Relaxed structures: P-3m1 Pr2O3(0001) on F-43m ZnS(111)A

4 cells of Pr2O3(0001) on 4 of ZnS(111)A, with [1-210] along [10-1]; the film is strained by −2.2% and −2.2% in the plane and +2.9% along its normal. The learned potential PET-MAD placed the film on the substrate, for up to three pairs of terminations. DFT then relaxed up to 6 Å on each side of the interface, with the rest of the substrate held and the rest of the film rigid, and the same atoms of each slab alone.

The interface (36 O, 24 Pr, 32 S and 32 Zn atoms), relaxed in r2SCAN+rVV10:
124
Lattice="7.595 0 0 -3.7975 6.5775 0 0 0 56" pbc="T T F"
Zn -0.002 6.574 6.904
S 3.798 4.388 7.637
S 1.969 1.057 7.722
S 5.622 1.058 7.714
S 0.003 4.468 7.734
Zn -0.002 2.191 8.305
Zn 3.796 2.352 8.617
Zn -2.036 5.405 8.622
Zn 2.04 5.409 8.62
S 0 2.194 10.712
S 3.797 2.2 10.915
S -1.904 5.479 10.921
S 1.905 5.481 10.918
Zn 0.001 0.033 11.632
Zn 3.798 0.003 11.638
Zn -1.873 3.274 11.63
Zn 1.873 3.276 11.63
S 0 0 13.957
S 3.798 0 13.957
S -1.899 3.289 13.957
S 1.899 3.289 13.957
Zn 1.899 1.096 14.732
Zn 5.696 1.096 14.732
Zn 0 4.385 14.732
Zn 3.797 4.385 14.732
S 1.899 1.096 17.057
S 5.696 1.096 17.057
S 0 4.385 17.057
S 3.797 4.385 17.057
Zn 0 2.192 17.833
Zn 3.797 2.192 17.833
Zn -1.899 5.481 17.833
Zn 1.899 5.481 17.833
S 0 2.192 20.158
S 3.797 2.192 20.158
S -1.899 5.481 20.158
S 1.899 5.481 20.158
Zn 0 0 20.933
Zn 3.798 0 20.933
Zn -1.899 3.289 20.933
Zn 1.899 3.289 20.933
S 0 0 23.259
S 3.798 0 23.259
S -1.899 3.289 23.259
S 1.899 3.289 23.259
Zn 1.899 1.096 24.034
Zn 5.696 1.096 24.034
Zn 0 4.385 24.034
Zn 3.797 4.385 24.034
S 1.889 1.09 26.351
S 5.707 1.09 26.351
S 0 4.385 26.385
S 3.798 4.396 26.351
Zn 3.798 2.192 27.039
Zn 0 2.181 27.167
Zn -1.908 5.486 27.167
Zn 1.909 5.486 27.167
S 3.798 2.191 29.382
S 0.001 2.033 29.491
S -2.035 5.559 29.491
S 2.036 5.559 29.491
Zn -1.816 3.335 29.855
Zn 1.818 3.334 29.855
Zn 0 6.482 29.855
O 3.798 0.011 31.903
O 1.91 3.281 31.903
O 5.686 3.281 31.903
O -3.797 6.576 32.406
Pr 0.001 2.21 32.611
Pr -1.882 5.47 32.611
Pr 1.883 5.47 32.611
Pr 3.798 2.191 32.681
O 0.001 4.383 34.115
O 2.01 1.158 34.183
O 5.586 1.158 34.183
O 3.798 4.255 34.183
Pr -3.796 6.576 35.643
Pr 3.798 0.017 35.708
Pr 1.916 3.278 35.708
Pr 5.681 3.277 35.708
O 0.001 2.172 36.366
O 3.798 2.191 36.445
O -1.914 5.488 36.366
O 1.915 5.488 36.366
O -1.898 3.287 38.148
O 1.9 3.287 38.148
O -3.796 6.575 38.148
O 0.001 6.575 38.148
Pr 0.001 2.191 38.836
Pr 3.798 2.191 38.836
Pr -1.898 5.479 38.836
Pr 1.9 5.479 38.836
O 1.9 1.095 40.376
O 5.697 1.095 40.376
O 0.001 4.384 40.376
O 3.799 4.384 40.376
Pr -1.898 3.287 41.915
Pr 1.9 3.287 41.915
Pr -3.796 6.576 41.915
Pr 0.001 6.576 41.915
O 0.001 2.191 42.603
O 3.799 2.191 42.603
O -1.897 5.479 42.603
O 1.9 5.479 42.603
O 0.001 0 44.388
O 3.798 0 44.388
O -1.898 3.289 44.388
O 1.899 3.289 44.388
Pr 0.001 2.189 45.109
Pr 3.798 2.189 45.109
Pr -1.898 5.477 45.109
Pr 1.9 5.477 45.109
O 1.896 1.101 46.663
O 5.693 1.101 46.663
O -0.003 4.39 46.663
O 3.795 4.39 46.663
Pr -1.897 3.285 48.247
Pr 1.901 3.285 48.247
Pr -3.796 6.574 48.247
Pr 0.002 6.574 48.247
O 0.001 2.19 48.957
O 3.799 2.19 48.957
O -1.897 5.479 48.957
O 1.9 5.479 48.957

The strained slab of P-3m1 Pr2O3(0001) alone (36 O and 24 Pr atoms), relaxed in r2SCAN+rVV10:
60
Lattice="7.595 0 0 -3.7975 6.5775 0 0 0 30.24" pbc="T T F"
O 1.9 3.284 6.646
O 5.697 3.284 6.646
O 0.001 6.573 6.646
O 3.799 6.573 6.646
Pr 0.001 2.188 7.346
Pr 3.798 2.188 7.346
Pr -1.898 5.476 7.346
Pr 1.9 5.476 7.346
O 1.9 1.092 8.902
O 5.698 1.092 8.902
O 0.001 4.381 8.902
O 3.799 4.381 8.902
Pr 1.9 3.284 10.435
Pr 5.697 3.284 10.435
Pr 0.001 6.573 10.435
Pr 3.799 6.573 10.435
O 0.001 2.188 11.133
O 3.799 2.188 11.133
O -1.897 5.477 11.133
O 1.9 5.477 11.133
O 1.9 3.284 12.893
O 5.698 3.284 12.893
O 0.001 6.573 12.893
O 3.799 6.573 12.893
Pr 0.001 2.188 13.581
Pr 3.799 2.188 13.581
Pr -1.898 5.477 13.581
Pr 1.9 5.477 13.581
O 1.9 1.093 15.121
O 5.698 1.093 15.121
O 0.002 4.381 15.121
O 3.799 4.381 15.121
Pr 1.9 3.285 16.66
Pr 5.698 3.285 16.66
Pr 0.002 6.574 16.66
Pr 3.799 6.574 16.66
O 0.002 2.188 17.348
O 3.799 2.188 17.348
O -1.897 5.477 17.348
O 1.9 5.477 17.348
O -1.898 3.286 19.133
O 1.9 3.286 19.133
O -3.796 6.575 19.133
O 0.001 6.575 19.133
Pr 0.001 2.186 19.854
Pr 3.799 2.186 19.854
Pr -1.898 5.475 19.854
Pr 1.9 5.475 19.854
O 1.896 1.099 21.408
O 5.694 1.099 21.408
O -0.003 4.388 21.408
O 3.795 4.388 21.408
Pr 1.901 3.282 22.992
Pr 5.698 3.282 22.992
Pr 0.002 6.571 22.992
Pr 3.8 6.571 22.992
O 0.002 2.187 23.702
O 3.799 2.187 23.702
O -1.897 5.476 23.702
O 1.9 5.476 23.702

The interface (36 O, 24 Pr, 32 S and 32 Zn atoms), relaxed in r2SCAN+rVV10:
124
Lattice="7.595 0 0 -3.7975 6.5775 0 0 0 56" pbc="T T F"
S 1.9 1.062 6.841
S -0.032 4.409 6.843
S 3.834 4.409 6.842
Zn -1.897 5.488 7.716
Zn 0.385 2.419 7.775
Zn 3.415 2.419 7.772
Zn 1.9 5.043 7.773
S -0.017 2.185 10.039
S 3.81 2.186 10.037
S 1.898 5.5 10.037
S -1.898 5.483 10.061
Zn -1.901 3.311 10.817
Zn 1.896 3.291 10.829
Zn -3.78 6.568 10.818
Zn -0.018 6.57 10.817
S 0 0 13.146
S 3.798 0 13.146
S -1.899 3.289 13.146
S 1.899 3.289 13.146
Zn 1.899 1.096 13.921
Zn 5.696 1.096 13.921
Zn 0 4.385 13.921
Zn 3.797 4.385 13.921
S 1.899 1.096 16.247
S 5.696 1.096 16.247
S 0 4.385 16.247
S 3.797 4.385 16.247
Zn 0 2.192 17.022
Zn 3.797 2.192 17.022
Zn -1.899 5.481 17.022
Zn 1.899 5.481 17.022
S 0 2.192 19.347
S 3.797 2.192 19.347
S -1.899 5.481 19.347
S 1.899 5.481 19.347
Zn 0 0 20.122
Zn 3.798 0 20.122
Zn -1.899 3.289 20.122
Zn 1.899 3.289 20.122
S 0 0 22.448
S 3.798 0 22.448
S -1.899 3.289 22.448
S 1.899 3.289 22.448
Zn 1.899 1.096 23.223
Zn 5.696 1.096 23.223
Zn 0 4.385 23.223
Zn 3.797 4.385 23.223
S 3.799 4.385 25.478
S 1.882 1.107 25.58
S 5.717 1.107 25.58
S 0.002 4.364 25.58
Zn 3.799 2.233 26.284
Zn -1.932 5.46 26.284
Zn 1.936 5.461 26.283
Zn 0.002 2.192 26.475
S 3.801 2.306 28.588
S -1.994 5.423 28.588
S 2.002 5.424 28.588
Zn 0.004 6.576 28.813
S 0.004 2.192 28.896
Zn 1.942 3.311 29.635
Zn 5.661 3.311 29.635
Zn 3.802 6.532 29.635
S 0.005 6.576 30.998
O 1.984 3.334 31.628
O 5.623 3.334 31.629
O 3.803 6.485 31.628
Pr 0.006 2.192 32.523
Pr 3.803 2.184 32.75
Pr -1.884 5.485 32.753
Pr 1.898 5.486 32.751
O 3.804 0.001 33.589
O 1.572 1.288 34.127
O 6.037 1.286 34.129
O 0.005 4.001 34.128
O 3.803 4.383 34.083
Pr 0.007 0.067 35.758
Pr -1.833 3.253 35.758
Pr 1.847 3.254 35.758
Pr 0.007 6.576 35.828
O 3.804 2.204 36.404
O -1.903 5.473 36.403
O 1.917 5.473 36.404
O 0.007 2.192 36.595
O -1.892 3.287 38.268
O 1.906 3.287 38.268
O -3.79 6.576 38.268
O 0.007 6.576 38.268
Pr 0.007 2.191 38.956
Pr 3.804 2.191 38.956
Pr -1.892 5.48 38.956
Pr 1.906 5.48 38.956
O 1.906 1.096 40.496
O 5.703 1.096 40.496
O 0.007 4.384 40.496
O 3.805 4.384 40.496
Pr -1.891 3.288 42.035
Pr 1.906 3.288 42.035
Pr -3.79 6.576 42.035
Pr 0.007 6.576 42.035
O 0.007 2.191 42.722
O 3.805 2.191 42.722
O -1.891 5.48 42.722
O 1.906 5.48 42.722
O 0.007 0.001 44.507
O 3.804 0.001 44.507
O -1.892 3.289 44.507
O 1.906 3.289 44.507
Pr 0.007 2.189 45.228
Pr 3.804 2.189 45.228
Pr -1.892 5.478 45.228
Pr 1.906 5.478 45.228
O 1.902 1.102 46.783
O 5.699 1.102 46.783
O 0.003 4.391 46.783
O 3.801 4.391 46.783
Pr -1.891 3.285 48.367
Pr 1.907 3.285 48.367
Pr -3.79 6.574 48.367
Pr 0.008 6.574 48.367
O 0.007 2.19 49.076
O 3.805 2.19 49.076
O -1.891 5.479 49.076
O 1.906 5.479 49.076
